Relaxed structures from a DFT study of one Rh atom on free-standing monolayer 1H-WS2 with two S vacancies, one in each face and as close as they can be

They can include metastable forms and reference structures, such as a clean host or a free molecule. Learned potentials proposed many of the starting structures, and made any amorphous part.

A slab (RhS52W27, net moment 3 μB), relaxed in r2SCAN+rVV10:
80
Lattice="14.2655 8.2362 0 -14.2655 8.2362 0 0 0 17" pbc="T T F"
S -1.542 2.685 6.739
S 1.54 2.685 6.739
S -4.743 2.76 6.73
S 4.74 2.76 6.73
S -9.533 5.526 6.734
S -6.344 5.514 6.731
S -3.162 5.49 6.731
S -0.001 5.489 6.733
S 3.159 5.49 6.731
S 6.342 5.514 6.731
S 9.53 5.526 6.734
S -11.191 8.262 6.739
S -7.952 8.262 6.731
S -4.757 8.259 6.731
S -1.586 8.257 6.73
S 1.583 8.257 6.73
S 4.754 8.259 6.731
S 7.949 8.262 6.731
S 11.189 8.262 6.74
S -6.34 11.006 6.731
S -3.156 11.024 6.731
S -0.001 11.02 6.73
S 3.154 11.024 6.731
S 6.337 11.006 6.731
S -1.536 13.829 6.739
S 1.534 13.829 6.739
W -1.47 0.871 8.314
W 1.468 0.872 8.313
W -0.001 3.647 8.302
W -6.337 3.681 8.291
W -3.154 3.654 8.294
W 3.152 3.654 8.293
W 6.335 3.681 8.291
W -11.129 6.447 8.302
W -7.938 6.432 8.292
W -4.75 6.421 8.291
W -1.584 6.417 8.291
W 1.581 6.417 8.291
W 4.748 6.421 8.291
W 7.935 6.432 8.292
W 11.126 6.447 8.302
W -9.546 9.174 8.294
W -6.351 9.173 8.291
W -3.168 9.183 8.291
W -0.001 9.179 8.291
W 3.165 9.183 8.291
W 6.348 9.173 8.291
W 9.543 9.174 8.294
W -4.748 11.927 8.292
W -1.57 11.949 8.294
W 1.567 11.949 8.294
W 4.745 11.927 8.292
W -0.001 14.797 8.314
S -4.756 8.259 9.849
S 4.754 8.259 9.849
S -1.551 2.69 9.864
S 1.548 2.69 9.863
S -4.747 2.763 9.853
S 4.744 2.763 9.853
S -9.524 5.521 9.855
S -6.343 5.514 9.851
S -3.163 5.494 9.853
S -0.001 5.499 9.855
S 3.161 5.494 9.853
S 6.34 5.514 9.851
S 9.521 5.521 9.855
S -11.183 8.268 9.864
S -7.948 8.262 9.853
S -1.586 8.257 9.851
S 1.584 8.257 9.851
S 7.945 8.262 9.853
S 11.18 8.268 9.864
S -6.34 11.005 9.851
S -3.158 11.021 9.853
S -0.001 11.015 9.853
S 3.156 11.021 9.853
S 6.338 11.005 9.851
S -1.536 13.819 9.864
S 1.533 13.82 9.864
Rh -0.001 0.024 10.27
